Relaxed structures from a DFT study of the reaction SiH2* → SiH* + H* (decomposition of an adsorbed fragment; the group's H moves to a surface Si atom that is two bonds from its site) bridging the two atoms of one dimer (Si and Si) on otherwise clean Si(001)-2×1, with one C atom in the nearest like top site that isn't bonded to the site

They can include metastable forms and reference structures, such as a clean host or a free molecule. Learned potentials proposed many of the starting structures, and made any amorphous part.

A slab (CH34Si112), relaxed in r2SCAN+rVV10 with the first 64 atoms held:
147
Lattice="15.3748 0 0 0 15.3748 0 0 0 25" pbc="T T F"
H 1.922 0.789 6
H 5.766 0.789 6
H 9.609 0.789 6
H 13.453 0.789 6
H 1.922 3.055 6
H 5.766 3.055 6
H 9.609 3.055 6
H 13.453 3.055 6
H 1.922 4.633 6
H 5.766 4.633 6
H 9.609 4.633 6
H 13.453 4.633 6
H 1.922 6.899 6
H 5.766 6.899 6
H 9.609 6.899 6
H 13.453 6.899 6
H 1.922 8.476 6
H 5.766 8.476 6
H 9.609 8.476 6
H 13.453 8.476 6
H 1.922 10.742 6
H 5.766 10.742 6
H 9.609 10.742 6
H 13.453 10.742 6
H 1.922 12.32 6
H 5.766 12.32 6
H 9.609 12.32 6
H 13.453 12.32 6
H 1.922 14.586 6
H 5.766 14.586 6
H 9.609 14.586 6
H 13.453 14.586 6
Si 1.922 1.922 6.968
Si 5.766 1.922 6.968
Si 9.609 1.922 6.968
Si 13.453 1.922 6.968
Si 1.922 5.766 6.968
Si 5.766 5.766 6.968
Si 9.609 5.766 6.968
Si 13.453 5.766 6.968
Si 1.922 9.609 6.968
Si 5.766 9.609 6.968
Si 9.609 9.609 6.968
Si 13.453 9.609 6.968
Si 1.922 13.453 6.968
Si 5.766 13.453 6.968
Si 9.609 13.453 6.968
Si 13.453 13.453 6.968
Si 0 1.922 8.327
Si 3.844 1.922 8.327
Si 7.687 1.922 8.327
Si 11.531 1.922 8.327
Si 0 5.766 8.327
Si 3.844 5.766 8.327
Si 7.687 5.766 8.327
Si 11.531 5.766 8.327
Si 0 9.609 8.327
Si 3.844 9.609 8.327
Si 7.687 9.609 8.327
Si 11.531 9.609 8.327
Si 0 13.453 8.327
Si 3.844 13.453 8.327
Si 7.687 13.453 8.327
Si 11.531 13.453 8.327
Si 3.914 0.007 9.691
Si 15.354 0.003 9.694
Si 3.852 3.843 9.677
Si 7.63 3.843 9.677
Si 11.553 3.838 9.672
Si 15.31 3.841 9.681
Si 3.918 7.683 9.694
Si 7.658 7.691 9.678
Si 11.591 7.69 9.681
Si 15.355 7.685 9.694
Si 3.868 11.532 9.689
Si 7.632 11.532 9.688
Si 11.543 11.533 9.69
Si 15.314 11.533 9.68
Si 7.659 15.371 9.675
Si 11.604 15.372 9.676
Si 1.954 0.003 10.944
Si 1.887 3.844 10.941
Si 9.593 3.832 10.923
Si 1.956 7.685 10.944
Si 9.625 7.726 10.918
Si 1.894 11.532 10.938
Si 9.635 15.323 10.899
Si 9.581 11.527 10.964
Si 5.73 3.849 11.119
Si 13.422 3.832 11.137
Si 13.426 11.542 11.136
Si 5.806 0.022 11.162
Si 13.473 0.009 11.161
Si 5.807 7.675 11.171
Si 13.468 7.68 11.155
Si 5.748 11.533 11.15
Si 9.619 1.861 12.192
Si 9.602 5.793 12.187
Si 1.92 1.925 12.272
Si 1.927 5.763 12.272
Si 1.924 9.611 12.267
Si 9.571 9.61 12.283
Si 1.922 13.453 12.267
Si 9.606 13.452 12.276
Si 13.466 9.621 12.541
Si 13.424 1.936 12.582
Si 5.788 1.969 12.567
Si 5.801 5.722 12.572
Si 13.454 5.739 12.556
Si 5.779 9.612 12.566
Si 5.77 13.467 12.554
Si 13.444 13.456 12.564
Si 11.378 5.78 13.745
Si 3.743 1.832 13.804
Si 11.353 1.788 13.806
Si 0.099 2.033 13.811
Si 7.858 2.201 13.778
Si 7.892 5.518 13.752
Si 0.109 5.649 13.81
Si 3.752 5.865 13.804
Si 3.741 9.506 13.8
Si 11.423 9.611 13.766
Si 0.112 9.722 13.805
Si 7.805 9.652 13.828
Si 0.107 13.347 13.805
Si 7.798 13.436 13.809
Si 3.739 13.565 13.802
Si 11.412 13.591 13.819
C 8.542 3.85 14.334
Si 10.336 3.805 14.43
Si 0.992 0.004 14.534
Si 2.846 3.85 14.546
Si 0.989 7.685 14.533
Si 2.857 11.534 14.54
Si 10.486 11.59 14.547
Si 8.682 0.127 14.587
Si 8.34 7.583 14.902
Si 10.759 7.693 14.926
Si 8.278 11.554 15.228
Si 3.217 0.008 15.253
Si 10.907 0.01 15.306
Si 0.624 3.842 15.277
Si 3.214 7.687 15.25
Si 0.631 11.535 15.268
Si 9.538 7.624 16.896
H 9.626 6.371 17.685
H 9.508 8.831 17.758

A slab (CH34Si112), relaxed in r2SCAN+rVV10 with the first 64 atoms held:
147
Lattice="15.3748 0 0 0 15.3748 0 0 0 25" pbc="T T F"
H 1.922 0.789 6
H 5.766 0.789 6
H 9.609 0.789 6
H 13.453 0.789 6
H 1.922 3.055 6
H 5.766 3.055 6
H 9.609 3.055 6
H 13.453 3.055 6
H 1.922 4.633 6
H 5.766 4.633 6
H 9.609 4.633 6
H 13.453 4.633 6
H 1.922 6.899 6
H 5.766 6.899 6
H 9.609 6.899 6
H 13.453 6.899 6
H 1.922 8.476 6
H 5.766 8.476 6
H 9.609 8.476 6
H 13.453 8.476 6
H 1.922 10.742 6
H 5.766 10.742 6
H 9.609 10.742 6
H 13.453 10.742 6
H 1.922 12.32 6
H 5.766 12.32 6
H 9.609 12.32 6
H 13.453 12.32 6
H 1.922 14.586 6
H 5.766 14.586 6
H 9.609 14.586 6
H 13.453 14.586 6
Si 1.922 1.922 6.968
Si 5.766 1.922 6.968
Si 9.609 1.922 6.968
Si 13.453 1.922 6.968
Si 1.922 5.766 6.968
Si 5.766 5.766 6.968
Si 9.609 5.766 6.968
Si 13.453 5.766 6.968
Si 1.922 9.609 6.968
Si 5.766 9.609 6.968
Si 9.609 9.609 6.968
Si 13.453 9.609 6.968
Si 1.922 13.453 6.968
Si 5.766 13.453 6.968
Si 9.609 13.453 6.968
Si 13.453 13.453 6.968
Si 0 1.922 8.327
Si 3.844 1.922 8.327
Si 7.687 1.922 8.327
Si 11.531 1.922 8.327
Si 0 5.766 8.327
Si 3.844 5.766 8.327
Si 7.687 5.766 8.327
Si 11.531 5.766 8.327
Si 0 9.609 8.327
Si 3.844 9.609 8.327
Si 7.687 9.609 8.327
Si 11.531 9.609 8.327
Si 0 13.453 8.327
Si 3.844 13.453 8.327
Si 7.687 13.453 8.327
Si 11.531 13.453 8.327
Si 3.91 0.008 9.688
Si 15.349 0.003 9.695
Si 3.852 3.842 9.676
Si 7.632 3.847 9.68
Si 11.55 3.843 9.676
Si 15.314 3.84 9.677
Si 3.912 7.681 9.688
Si 7.659 7.69 9.678
Si 11.587 7.692 9.684
Si 15.354 7.685 9.691
Si 3.869 11.531 9.689
Si 7.64 11.53 9.689
Si 11.55 11.531 9.688
Si 15.317 11.533 9.679
Si 7.659 15.372 9.677
Si 11.593 15.37 9.683
Si 1.951 0.003 10.942
Si 1.888 3.841 10.941
Si 9.592 3.852 10.935
Si 1.954 7.684 10.941
Si 9.622 7.738 10.928
Si 1.896 11.532 10.939
Si 9.626 15.321 10.92
Si 9.592 11.527 10.963
Si 5.73 3.843 11.117
Si 13.427 3.829 11.128
Si 13.47 7.681 11.149
Si 5.753 11.53 11.146
Si 13.433 11.54 11.137
Si 5.801 0.026 11.154
Si 13.468 0.006 11.164
Si 5.8 7.665 11.156
Si 9.622 1.876 12.197
Si 9.605 5.821 12.217
Si 1.922 1.923 12.273
Si 1.928 5.762 12.269
Si 1.925 9.609 12.265
Si 9.6 9.617 12.292
Si 9.63 13.437 12.285
Si 1.922 13.454 12.266
Si 13.464 5.735 12.539
Si 5.769 9.597 12.547
Si 13.464 9.616 12.538
Si 5.76 13.47 12.539
Si 13.428 1.938 12.578
Si 5.791 1.967 12.57
Si 5.792 5.718 12.563
Si 13.443 13.454 12.566
Si 3.745 1.827 13.806
Si 11.357 1.816 13.805
Si 0.1 2.032 13.811
Si 7.864 2.209 13.779
Si 7.864 5.522 13.769
Si 0.111 5.648 13.805
Si 11.413 5.794 13.755
Si 3.749 5.861 13.8
Si 3.742 9.498 13.797
Si 7.794 9.561 13.799
Si 11.433 9.628 13.774
Si 0.111 9.719 13.8
Si 0.108 13.346 13.801
Si 7.79 13.477 13.777
Si 11.409 13.525 13.82
Si 3.738 13.566 13.8
C 8.541 3.862 14.331
Si 10.338 3.833 14.441
Si 0.991 0.003 14.537
Si 2.846 3.845 14.544
Si 0.989 7.684 14.531
Si 2.863 11.531 14.532
Si 8.716 0.141 14.576
Si 10.8 11.554 14.936
Si 8.334 7.552 14.956
Si 10.854 7.702 14.966
Si 8.413 11.526 15.006
Si 3.218 0.006 15.258
Si 10.927 -0.001 15.252
Si 0.624 3.842 15.275
Si 3.216 7.681 15.25
Si 0.64 11.532 15.257
H 7.874 11.554 16.395
Si 9.591 7.598 16.914
H 9.693 6.091 17.047

A slab (CH34Si112), relaxed in r2SCAN+rVV10 with the first 64 atoms held:
147
Lattice="15.3748 0 0 0 15.3748 0 0 0 25" pbc="T T F"
H 1.922 0.789 6
H 5.766 0.789 6
H 9.609 0.789 6
H 13.453 0.789 6
H 1.922 3.055 6
H 5.766 3.055 6
H 9.609 3.055 6
H 13.453 3.055 6
H 1.922 4.633 6
H 5.766 4.633 6
H 9.609 4.633 6
H 13.453 4.633 6
H 1.922 6.899 6
H 5.766 6.899 6
H 9.609 6.899 6
H 13.453 6.899 6
H 1.922 8.476 6
H 5.766 8.476 6
H 9.609 8.476 6
H 13.453 8.476 6
H 1.922 10.742 6
H 5.766 10.742 6
H 9.609 10.742 6
H 13.453 10.742 6
H 1.922 12.32 6
H 5.766 12.32 6
H 9.609 12.32 6
H 13.453 12.32 6
H 1.922 14.586 6
H 5.766 14.586 6
H 9.609 14.586 6
H 13.453 14.586 6
Si 1.922 1.922 6.968
Si 5.766 1.922 6.968
Si 9.609 1.922 6.968
Si 13.453 1.922 6.968
Si 1.922 5.766 6.968
Si 5.766 5.766 6.968
Si 9.609 5.766 6.968
Si 13.453 5.766 6.968
Si 1.922 9.609 6.968
Si 5.766 9.609 6.968
Si 9.609 9.609 6.968
Si 13.453 9.609 6.968
Si 1.922 13.453 6.968
Si 5.766 13.453 6.968
Si 9.609 13.453 6.968
Si 13.453 13.453 6.968
Si 0 1.922 8.327
Si 3.844 1.922 8.327
Si 7.687 1.922 8.327
Si 11.531 1.922 8.327
Si 0 5.766 8.327
Si 3.844 5.766 8.327
Si 7.687 5.766 8.327
Si 11.531 5.766 8.327
Si 0 9.609 8.327
Si 3.844 9.609 8.327
Si 7.687 9.609 8.327
Si 11.531 9.609 8.327
Si 0 13.453 8.327
Si 3.844 13.453 8.327
Si 7.687 13.453 8.327
Si 11.531 13.453 8.327
Si 11.603 3.838 9.632
Si 3.905 0.006 9.688
Si 7.668 0.009 9.696
Si 11.57 0.004 9.705
Si 15.329 0.011 9.713
Si 3.858 3.838 9.67
Si 7.628 3.829 9.659
Si 15.343 3.833 9.66
Si 3.896 7.687 9.684
Si 7.631 7.7 9.661
Si 11.568 7.697 9.688
Si 15.342 7.693 9.69
Si 3.888 11.526 9.706
Si 7.657 11.524 9.709
Si 11.546 11.525 9.701
Si 15.321 11.531 9.681
Si 9.635 3.798 10.821
Si 1.944 0.003 10.944
Si 1.901 3.841 10.94
Si 1.941 7.689 10.942
Si 9.578 7.741 10.907
Si 1.903 11.532 10.941
Si 9.62 0.012 10.99
Si 9.602 11.504 11.014
Si 5.73 3.824 11.106
Si 13.468 3.821 11.088
Si 5.781 7.677 11.143
Si 13.457 7.703 11.15
Si 13.436 11.54 11.142
Si 5.792 0.016 11.155
Si 13.431 0.034 11.202
Si 5.782 11.514 11.187
Si 9.564 5.74 12.024
Si 1.926 1.924 12.275
Si 9.658 1.979 12.268
Si 1.916 5.764 12.264
Si 1.924 9.61 12.269
Si 1.92 13.454 12.269
Si 9.603 13.457 12.308
Si 9.611 9.568 12.373
Si 5.753 5.723 12.509
Si 13.481 5.72 12.464
Si 5.802 1.953 12.568
Si 13.413 1.997 12.618
Si 5.79 9.565 12.604
Si 13.447 9.63 12.574
Si 5.773 13.468 12.565
Si 13.442 13.455 12.572
Si 11.357 5.731 13.466
Si 7.854 5.499 13.58
Si 3.755 1.82 13.804
Si 0.105 2.051 13.815
Si 7.89 2.154 13.756
Si 0.091 5.65 13.793
Si 3.739 5.86 13.79
Si 3.735 9.486 13.812
Si 0.109 9.727 13.805
Si 0.107 13.349 13.806
Si 11.413 13.392 13.833
Si 3.737 13.562 13.802
Si 7.788 13.606 13.836
Si 7.805 9.439 13.947
Si 11.43 9.686 13.873
Si 11.366 2.145 13.953
Si 0.98 0.012 14.536
Si 2.851 3.839 14.536
C 8.325 3.881 14.529
Si 0.972 7.684 14.524
Si 2.866 11.527 14.539
Si 10.535 0.065 14.584
Si 8.672 11.538 14.616
Si 10.928 7.564 14.787
Si 10.243 4.173 14.884
Si 8.538 7.315 14.925
Si 8.323 0.189 15.111
Si 10.888 11.552 15.235
Si 3.206 0.005 15.252
Si 0.631 3.856 15.275
Si 3.195 7.667 15.255
Si 0.643 11.536 15.264
H 7.861 3.956 15.525
Si 10.031 6.166 16.423
H 10.016 6.188 17.919

A slab (CH34Si112), relaxed in r2SCAN+rVV10 with the first 64 atoms held:
147
Lattice="15.3748 0 0 0 15.3748 0 0 0 25" pbc="T T F"
H 1.922 0.789 6
H 5.766 0.789 6
H 9.609 0.789 6
H 13.453 0.789 6
H 1.922 3.055 6
H 5.766 3.055 6
H 9.609 3.055 6
H 13.453 3.055 6
H 1.922 4.633 6
H 5.766 4.633 6
H 9.609 4.633 6
H 13.453 4.633 6
H 1.922 6.899 6
H 5.766 6.899 6
H 9.609 6.899 6
H 13.453 6.899 6
H 1.922 8.476 6
H 5.766 8.476 6
H 9.609 8.476 6
H 13.453 8.476 6
H 1.922 10.742 6
H 5.766 10.742 6
H 9.609 10.742 6
H 13.453 10.742 6
H 1.922 12.32 6
H 5.766 12.32 6
H 9.609 12.32 6
H 13.453 12.32 6
H 1.922 14.586 6
H 5.766 14.586 6
H 9.609 14.586 6
H 13.453 14.586 6
Si 1.922 1.922 6.968
Si 5.766 1.922 6.968
Si 9.609 1.922 6.968
Si 13.453 1.922 6.968
Si 1.922 5.766 6.968
Si 5.766 5.766 6.968
Si 9.609 5.766 6.968
Si 13.453 5.766 6.968
Si 1.922 9.609 6.968
Si 5.766 9.609 6.968
Si 9.609 9.609 6.968
Si 13.453 9.609 6.968
Si 1.922 13.453 6.968
Si 5.766 13.453 6.968
Si 9.609 13.453 6.968
Si 13.453 13.453 6.968
Si 0 1.922 8.327
Si 3.844 1.922 8.327
Si 7.687 1.922 8.327
Si 11.531 1.922 8.327
Si 0 5.766 8.327
Si 3.844 5.766 8.327
Si 7.687 5.766 8.327
Si 11.531 5.766 8.327
Si 0 9.609 8.327
Si 3.844 9.609 8.327
Si 7.687 9.609 8.327
Si 11.531 9.609 8.327
Si 0 13.453 8.327
Si 3.844 13.453 8.327
Si 7.687 13.453 8.327
Si 11.531 13.453 8.327
Si 11.583 3.832 9.644
Si 3.911 0.005 9.69
Si 7.682 0.008 9.7
Si 11.59 0.005 9.697
Si 15.337 0.012 9.71
Si 3.842 3.84 9.668
Si 7.609 3.832 9.653
Si 15.327 3.831 9.665
Si 3.907 7.69 9.688
Si 7.641 7.702 9.667
Si 11.581 7.693 9.679
Si 15.356 7.69 9.685
Si 3.885 11.526 9.702
Si 7.647 11.525 9.709
Si 11.533 11.526 9.704
Si 15.317 11.534 9.682
Si 9.6 3.794 10.828
Si 1.949 0.004 10.944
Si 1.888 3.841 10.942
Si 1.95 7.688 10.943
Si 9.601 7.735 10.9
Si 1.902 11.533 10.938
Si 9.647 0.004 10.981
Si 9.585 11.501 11.02
Si 5.714 3.839 11.098
Si 13.451 3.805 11.102
Si 13.472 7.69 11.133
Si 13.426 11.55 11.139
Si 5.805 0.013 11.159
Si 13.447 0.041 11.199
Si 5.792 7.69 11.157
Si 5.771 11.511 11.187
Si 9.565 5.74 12.025
Si 1.914 1.924 12.277
Si 9.671 1.963 12.266
Si 1.914 5.764 12.268
Si 1.934 9.613 12.267
Si 1.924 13.453 12.266
Si 9.614 13.457 12.31
Si 9.593 9.557 12.366
Si 5.753 5.732 12.513
Si 13.481 5.716 12.461
Si 13.48 9.623 12.538
Si 5.777 1.964 12.55
Si 13.384 1.984 12.647
Si 5.809 9.579 12.629
Si 5.776 13.462 12.568
Si 13.447 13.468 12.571
Si 11.36 5.708 13.464
Si 7.856 5.537 13.584
Si 7.85 2.23 13.729
Si 3.742 1.828 13.804
Si 0.092 2.047 13.82
Si 0.086 5.648 13.795
Si 3.737 5.866 13.795
Si 3.74 9.495 13.817
Si 11.479 9.592 13.83
Si 0.119 9.73 13.797
Si 0.111 13.354 13.803
Si 7.802 13.445 13.833
Si 3.738 13.558 13.805
Si 11.426 13.599 13.841
Si 11.312 2.042 13.98
Si 7.845 9.545 13.957
Si 0.981 0.016 14.541
Si 2.843 3.848 14.54
C 8.335 3.913 14.523
Si 0.965 7.682 14.521
Si 2.854 11.528 14.545
Si 8.668 0.166 14.59
Si 10.542 11.581 14.607
Si 10.901 7.53 14.789
Si 10.262 4.143 14.89
Si 8.514 7.359 14.928
Si 3.209 0.006 15.248
Si 10.871 0.079 15.234
Si 8.333 11.542 15.2
Si 0.623 3.855 15.277
Si 3.185 7.674 15.254
Si 0.626 11.54 15.267
H 7.867 3.975 15.516
Si 9.987 6.148 16.418
H 9.979 6.171 17.913
